Relaxed structures from a DFT study of the asymmetric 67° grain boundary (-1 3 -1)/(-2 0 1) in C54 TiSi2

They can include metastable forms and reference structures, such as a clean host or a free molecule. Learned potentials proposed many of the starting structures, and made any amorphous part.

A form of the boundary (104 Si and 52 Ti atoms), relaxed in r2SCAN:
156
Lattice="8.2465 0 -0.0004 -4.1171 8.8487 -0.0064 -1.7117 3.3427 30.3753" pbc="T T T"
Si 1.387 3.387 0.243
Si -1.383 3.409 0.304
Ti 4.124 3.392 0.29
Ti -2.052 7.814 0.283
Si 0.673 7.838 0.316
Si 3.462 7.816 0.26
Si -0.652 1.661 1.949
Ti 2.079 1.662 1.979
Si 4.809 1.673 2.043
Si -1.383 6.106 2.048
Si 1.391 6.086 1.967
Ti 4.149 6.094 2.005
Si 5.538 4.041 2.546
Ti 0.003 4.049 2.627
Si 2.729 4.073 2.581
Si -0.656 8.438 2.563
Ti 2.068 8.45 2.58
Si -3.405 8.466 2.573
Si 3.45 2.289 4.11
Ti 6.205 2.309 4.278
Si 0.748 2.366 4.265
Si -2.701 6.711 4.313
Si 2.738 6.683 4.346
Ti 0.025 6.72 4.366
Si 3.454 8.965 4.583
Si 1.524 4.619 4.805
Ti 4.17 4.632 4.864
Si -1.417 4.662 4.906
Ti -2.067 9.138 5.004
Si 0.609 9.153 4.976
Si -0.085 1.45 6.344
Si 4.417 2.454 6.32
Si 1.54 7.507 6.414
Ti 4.189 7.541 6.6
Si 0.171 5.251 6.743
Si -1.426 7.395 6.725
Ti 1.962 3.053 6.839
Ti 6.646 3.147 7.317
Si 4.199 4.94 7.364
Si -2.473 9.4 7.812
Ti 0.125 9.301 7.879
Si 2.726 9.332 8.11
Ti 2.278 6.775 8.618
Si -2.996 6.724 8.686
Si -0.339 6.919 8.775
Si 2.833 4.358 9.215
Ti 0.192 4.492 9.199
Si 5.725 4.367 9.272
Si -0.499 2.132 9.692
Si 4.91 2.071 9.692
Ti 2.188 2.056 9.768
Ti -3.954 8.579 10.174
Si 1.513 8.547 10.308
Si -1.207 8.595 10.325
Ti -1.846 6.192 10.863
Si 0.947 6.159 10.947
Si 3.599 6.183 10.883
Ti 4.295 3.801 11.441
Si -1.131 3.807 11.503
Si 1.502 3.785 11.506
Si 0.873 1.408 12.031
Ti 6.339 1.445 11.988
Si 3.56 1.452 12.045
Si -2.615 7.897 12.598
Ti 0.175 7.926 12.6
Si 2.964 7.938 12.603
Si -0.533 5.546 13.205
Si 5.031 5.527 13.18
Ti 2.256 5.552 13.177
Ti 0.179 3.166 13.761
Si 2.961 3.169 13.77
Si 5.649 3.156 13.761
Ti -1.891 9.64 14.318
Si 0.89 9.645 14.329
Si 3.58 9.646 14.324
Si -1.175 7.272 14.901
Si 1.512 7.273 14.895
Ti 4.3 7.272 14.89
Ti -1.883 4.897 15.488
Si 0.904 4.896 15.483
Si 3.591 4.897 15.477
Si 1.526 2.524 16.048
Si -1.164 2.523 16.053
Ti 4.307 2.529 16.06
Si -3.232 9.013 16.617
Si -0.544 9 16.608
Ti 2.237 9.003 16.617
Si -2.615 6.642 17.197
Ti 0.16 6.617 17.201
Si 2.949 6.623 17.173
Si -0.548 4.231 17.774
Ti 2.242 4.243 17.778
Si 5.032 4.272 17.78
Si -1.144 10.717 18.333
Si 1.543 10.761 18.347
Ti -3.922 10.724 18.39
Ti -1.878 8.368 18.936
Si 0.915 8.384 18.872
Si 3.548 8.362 18.875
Si 1.469 6.01 19.43
Si -1.182 5.986 19.495
Ti 4.262 5.977 19.515
Si 0.903 3.622 20.069
Si 3.624 3.574 20.053
Ti 6.37 3.59 20.203
Ti 0.228 10.113 20.61
Si 2.915 10.037 20.686
Si -2.494 10.098 20.686
Si -3.309 7.802 21.106
Ti 2.225 7.677 21.179
Si -0.416 7.811 21.162
Si 2.756 5.25 21.603
Si 5.413 5.445 21.692
Ti 0.138 5.394 21.76
Si -0.31 2.837 22.267
Ti 2.291 2.868 22.499
Si 4.889 2.769 22.566
Si -1.782 7.229 23.013
Ti -4.23 9.022 23.061
Ti 0.454 9.116 23.539
Si 2.246 6.918 23.635
Si 3.842 4.774 23.653
Ti -1.772 4.628 23.778
Si 0.876 4.662 23.964
Si 2.501 10.719 24.034
Si -2.001 9.715 24.058
Si 1.807 3.016 25.402
Ti 4.484 3.031 25.374
Ti -1.754 7.537 25.514
Si 3.833 7.507 25.472
Si 0.892 7.55 25.573
Si -1.037 3.204 25.794
Ti 2.391 5.449 26.011
Si -0.322 5.486 26.032
Si 5.118 5.458 26.065
Si 1.669 9.803 26.112
Ti -3.788 9.86 26.1
Si -1.033 9.88 26.267
Ti 0.348 3.719 27.797
Si 3.072 3.731 27.814
Si 5.822 3.703 27.804
Si -3.121 8.128 27.832
Si -0.313 8.096 27.796
Ti 2.413 8.12 27.75
Si 3.799 6.063 28.329
Si -2.392 10.496 28.334
Ti -1.733 6.075 28.373
Si 1.025 6.083 28.411
Ti 0.337 10.507 28.399
Si 3.069 10.508 28.429
Si 1.744 4.331 30.061
Si -1.045 4.353 30.118
Ti 4.469 4.355 30.095
Ti -1.708 8.777 30.087
Si 1.03 8.782 30.135
Si 3.799 8.76 30.073

A form of the boundary (108 Si and 54 Ti atoms), relaxed in r2SCAN:
162
Lattice="8.2465 0 -0.0008 -4.1171 8.8487 0.009 -2.1682 -1.7495 31.3753" pbc="T T T"
Si 1.396 3.381 0.238
Si -1.386 3.399 0.304
Ti 4.128 3.392 0.271
Ti -2.055 7.824 0.3
Si 0.674 7.841 0.327
Si 3.455 7.821 0.273
Si -0.668 1.648 1.969
Ti 2.059 1.663 2.009
Si 4.785 1.676 2.035
Si -1.364 6.088 2.033
Si 1.411 6.093 1.975
Ti 4.146 6.099 2.009
Ti 0.037 4.016 2.546
Si 5.539 4.017 2.501
Si 2.759 4.041 2.566
Si -3.449 8.483 2.63
Si -0.67 8.456 2.57
Ti 2.064 8.478 2.618
Si 0.654 2.304 4.344
Si 3.428 2.296 4.295
Ti 6.186 2.307 4.297
Si 2.776 6.75 4.347
Si -2.689 6.756 4.257
Ti 0.039 6.774 4.326
Si 1.44 4.612 4.708
Si -1.341 4.677 4.756
Ti 4.198 4.657 4.779
Si 7.553 0.268 4.932
Ti 2.038 0.273 4.957
Si 4.763 0.331 4.961
Si 1.445 7.441 6.448
Si -0.661 2.835 6.631
Ti -4.057 7.381 6.591
Ti 2.033 2.951 6.717
Si 4.741 2.964 6.692
Si 2.791 5.304 6.707
Si -1.346 7.429 6.657
Si -2.552 5.274 6.793
Ti 0.059 5.279 6.902
Si 3.454 0.903 7.42
Ti 6.161 0.87 7.432
Si 0.667 0.837 7.526
Ti 1.996 6.472 8.679
Si 3.455 3.904 8.81
Si -3.583 6.081 8.794
Si 0.594 3.831 8.937
Ti -2.082 3.874 8.88
Si -0.642 6.257 8.981
Si 4.694 1.71 9.544
Si -0.736 1.842 9.553
Ti 2.055 1.861 9.61
Ti 0.034 -0.488 9.977
Si 2.737 -0.472 10.248
Si 5.551 -0.451 10.153
Si 0.747 5.98 10.9
Si 3.325 6.011 10.893
Ti -2.129 6.08 10.915
Ti 4.126 3.587 11.332
Si 1.43 3.6 11.388
Si -1.447 3.72 11.467
Si 0.656 1.254 11.884
Ti 6.118 1.316 11.904
Si 3.351 1.275 11.953
Ti -0.035 7.787 12.529
Si 2.733 7.791 12.519
Si -2.831 7.786 12.555
Si -3.445 5.363 13.13
Ti 2.016 5.386 13.111
Si -0.775 5.42 13.161
Ti -0.038 3.013 13.618
Si 2.762 3.007 13.666
Si 5.415 3.007 13.686
Si 4.8 0.643 14.255
Si -0.772 0.658 14.255
Ti 2 0.653 14.257
Ti -4.179 7.122 14.825
Si -1.41 7.132 14.847
Si 1.292 7.123 14.832
Si 0.661 4.739 15.403
Si 3.343 4.748 15.415
Ti -2.118 4.754 15.41
Si -1.385 2.382 15.962
Si 1.297 2.391 15.974
Ti 4.077 2.376 15.967
Si 0.666 0.007 16.545
Si 3.369 -0.002 16.53
Ti 6.137 0.007 16.551
Si -2.842 6.487 17.122
Ti -0.042 6.477 17.12
Si 2.73 6.472 17.122
Si -3.457 4.122 17.69
Si -0.804 4.123 17.71
Ti 1.996 4.117 17.759
Si 2.733 1.71 18.216
Si 5.403 1.766 18.247
Ti -0.058 1.744 18.266
Ti 1.993 -0.657 18.847
Si 4.789 -0.656 18.822
Si -0.775 -0.661 18.858
Si -1.393 5.855 19.424
Ti -4.16 5.814 19.473
Si 1.302 5.876 19.493
Si 3.405 3.41 19.909
Ti -2.167 3.543 20.045
Si 0.528 3.53 19.989
Si -1.367 1.119 20.484
Si 1.212 1.15 20.477
Ti 4.087 1.05 20.462
Si -0.779 7.602 21.129
Si -3.593 7.581 21.224
Ti 1.924 7.618 21.4
Ti -0.097 5.269 21.767
Si 2.694 5.287 21.824
Si -2.736 5.42 21.833
Si 2.6 0.873 22.396
Si 1.365 3.299 22.44
Ti 4.04 3.256 22.497
Si 5.541 1.048 22.582
Si -1.497 3.226 22.567
Ti -0.038 0.658 22.698
Ti -4.203 6.26 23.945
Si 1.292 6.293 23.85
Si -1.496 6.227 23.957
Ti 1.899 1.851 24.475
Si 4.51 1.856 24.584
Si 3.304 -0.299 24.72
Si -0.833 1.826 24.67
Si -2.783 4.166 24.685
Ti -0.075 4.179 24.66
Si 2.619 4.295 24.746
Ti -2.231 -0.251 24.787
Si 0.513 -0.311 24.928
Si -2.805 6.799 26.416
Si -5.595 6.862 26.445
Ti -0.079 6.857 26.42
Ti -2.239 2.473 26.598
Si 3.299 2.453 26.621
Si 0.518 2.518 26.669
Si -0.817 0.38 27.03
Si 1.305 4.825 27.033
Ti 1.92 0.356 27.051
Si 4.647 0.374 27.12
Ti -4.228 4.823 27.08
Si -1.47 4.834 27.082
Si 5.407 -1.353 28.747
Ti -0.105 -1.348 28.759
Si 2.629 -1.326 28.806
Si -0.801 3.089 28.811
Ti 1.921 3.113 28.831
Si -3.581 3.113 28.876
Si 3.322 1.042 29.344
Si -2.827 5.454 29.342
Ti -2.188 1.031 29.367
Si 0.547 1.037 29.402
Ti -0.101 5.467 29.368
Si 2.627 5.482 29.408
Si 1.284 -0.711 31.05
Si -1.497 -0.691 31.104
Ti 4.013 -0.694 31.077
Ti -2.17 3.738 31.106
Si 0.562 3.749 31.139
Si 3.344 3.731 31.072

A form of the boundary (116 Si and 58 Ti atoms), relaxed in r2SCAN:
174
Lattice="8.2465 0 0.004 -4.1171 8.8487 0.003 1.9988 0.7351 33.5997" pbc="T T T"
Si 1.389 1.343 0.843
Si 3.467 5.757 0.813
Ti 4.122 1.353 0.876
Si 6.855 1.356 0.892
Ti -2.047 5.768 0.854
Si 0.683 5.775 0.879
Si -0.662 3.706 1.408
Ti 2.074 3.717 1.445
Si 1.398 8.14 1.397
Ti 4.129 8.141 1.432
Si 4.808 3.731 1.468
Si -1.386 8.151 1.455
Si 5.514 1.987 3.149
Si -0.633 6.394 3.085
Ti 2.108 6.403 3.108
Ti 0.006 1.991 3.17
Si 2.728 2.007 3.204
Si 4.835 6.402 3.165
Si 3.484 4.337 3.697
Ti 6.231 4.343 3.736
Si -2.718 8.782 3.69
Ti 0.004 8.789 3.726
Si 2.739 8.787 3.737
Si 0.715 4.368 3.752
Si 3.51 7.033 5.329
Si 0.743 7.026 5.393
Ti -2.004 7.053 5.387
Si 1.372 2.624 5.476
Ti 4.122 2.643 5.507
Si 6.84 2.665 5.568
Si -0.586 4.974 5.93
Si 2.701 0.604 6.033
Si 5.5 0.615 5.965
Si 4.844 5.013 6.002
Ti 8.218 0.598 6.088
Ti 2.13 4.966 6.063
Ti 2.166 7.748 7.532
Si 4.844 7.66 7.648
Si -0.605 7.77 7.588
Si 5.61 3.191 7.794
Si 2.675 3.184 7.893
Ti 0.014 3.291 7.912
Ti -1.971 5.639 8.112
Si 0.74 5.763 8.076
Si 3.603 5.586 8.197
Si 1.351 1.148 8.534
Ti 4.133 1.23 8.697
Si 6.875 1.159 8.692
Si 0.761 7.816 9.745
Si 3.346 7.804 9.776
Ti -2.012 7.906 9.803
Si 2.503 5.386 10.325
Ti -0.145 5.533 10.344
Si 5.38 5.564 10.408
Ti 6.236 3.148 10.539
Si 3.538 3.089 10.61
Si 0.7 3.237 10.694
Ti 8.295 0.837 11.227
Si 2.813 0.84 11.29
Si 5.54 0.798 11.263
Si -0.775 7.275 12.025
Ti 2.046 7.274 11.982
Si 4.808 7.295 12.001
Ti 4.045 4.867 12.462
Si 6.836 4.854 12.521
Si 1.245 4.915 12.551
Ti 2.061 2.539 12.98
Si 4.844 2.537 12.994
Si 7.524 2.515 13.014
Ti 0.025 9.031 13.629
Si 2.802 9.018 13.629
Si -2.751 9.036 13.663
Si 3.376 6.618 14.232
Ti -2.087 6.631 14.253
Si 0.693 6.641 14.272
Si 2.744 4.241 14.784
Ti -0.047 4.252 14.783
Si 5.418 4.253 14.775
Ti 6.16 1.882 15.33
Si 0.697 1.895 15.355
Si 3.387 1.88 15.352
Si -1.346 8.37 15.949
Ti 4.121 8.362 15.937
Si 1.344 8.362 15.953
Si -0.732 5.992 16.53
Ti 2.052 5.986 16.523
Si 4.829 5.984 16.517
Si 1.299 3.6 17.089
Ti 4.076 3.598 17.084
Si 6.86 3.592 17.077
Ti 2.008 1.222 17.67
Si 4.784 1.221 17.654
Si 7.474 1.214 17.658
Ti -0.031 7.702 18.277
Si 2.742 7.704 18.255
Si 5.431 7.689 18.252
Si 0.711 5.331 18.832
Si 3.384 5.343 18.823
Ti 6.175 5.332 18.824
Si 5.435 2.943 19.334
Si 2.752 2.965 19.375
Ti 8.215 2.953 19.354
Si 8.879 0.547 19.944
Si 3.327 0.566 19.977
Ti 6.104 0.553 19.977
Si 1.284 7.047 20.612
Ti 4.068 7.045 20.627
Si -1.396 7.069 20.593
Si -0.708 4.729 21.086
Ti 2.083 4.717 21.144
Si 4.883 4.669 21.056
Si 1.32 2.289 21.605
Ti 4.082 2.309 21.624
Si 6.904 2.309 21.582
Si 3.315 8.744 22.317
Si 0.588 8.786 22.344
Ti -2.167 8.746 22.38
Si 5.428 6.347 22.912
Si 2.59 6.495 22.997
Ti -0.108 6.435 23.068
Si 0.748 4.02 23.198
Ti 6.273 4.05 23.263
Si 3.625 4.198 23.281
Ti 8.14 1.678 23.804
Si 2.782 1.78 23.831
Si 5.367 1.767 23.862
Si -0.746 8.424 24.915
Ti 1.995 8.354 24.91
Si 4.777 8.436 25.073
Si 2.525 3.998 25.41
Si 5.388 3.821 25.531
Ti 8.099 3.944 25.495
Ti 6.114 6.292 25.694
Si 3.453 6.4 25.713
Si 0.518 6.393 25.813
Si 6.733 1.814 26.018
Si 1.284 1.924 25.959
Ti 3.962 1.836 26.075
Ti 3.998 4.617 27.543
Ti -2.09 8.986 27.519
Si 1.284 4.57 27.605
Si 0.628 8.968 27.642
Si 3.427 8.98 27.574
Si 6.715 4.61 27.677
Si -0.712 6.919 28.038
Ti 2.006 6.941 28.1
Si 4.756 6.96 28.13
Ti 8.133 2.531 28.219
Si 5.385 2.558 28.213
Si 2.618 2.551 28.278
Si 3.389 0.797 29.869
Ti 6.124 0.795 29.881
Si 8.846 0.802 29.917
Ti -0.103 5.241 29.871
Si 2.644 5.246 29.91
Si 5.414 5.216 29.854
Si 1.294 3.181 30.442
Si 3.401 7.577 30.403
Ti 6.122 7.593 30.437
Ti 4.02 3.18 30.499
Si 6.761 3.19 30.522
Si 0.614 7.597 30.457
Si 1.32 5.852 32.138
Ti 1.999 1.443 32.175
Si 4.73 1.444 32.209
Si 7.514 1.433 32.152
Ti 4.054 5.866 32.162
Si 6.79 5.878 32.199
Si 5.446 3.808 32.728
Si -0.727 8.228 32.715
Ti 2.006 8.231 32.731
Si 2.661 3.827 32.794
Ti 8.176 3.816 32.753
Si 4.739 8.24 32.764
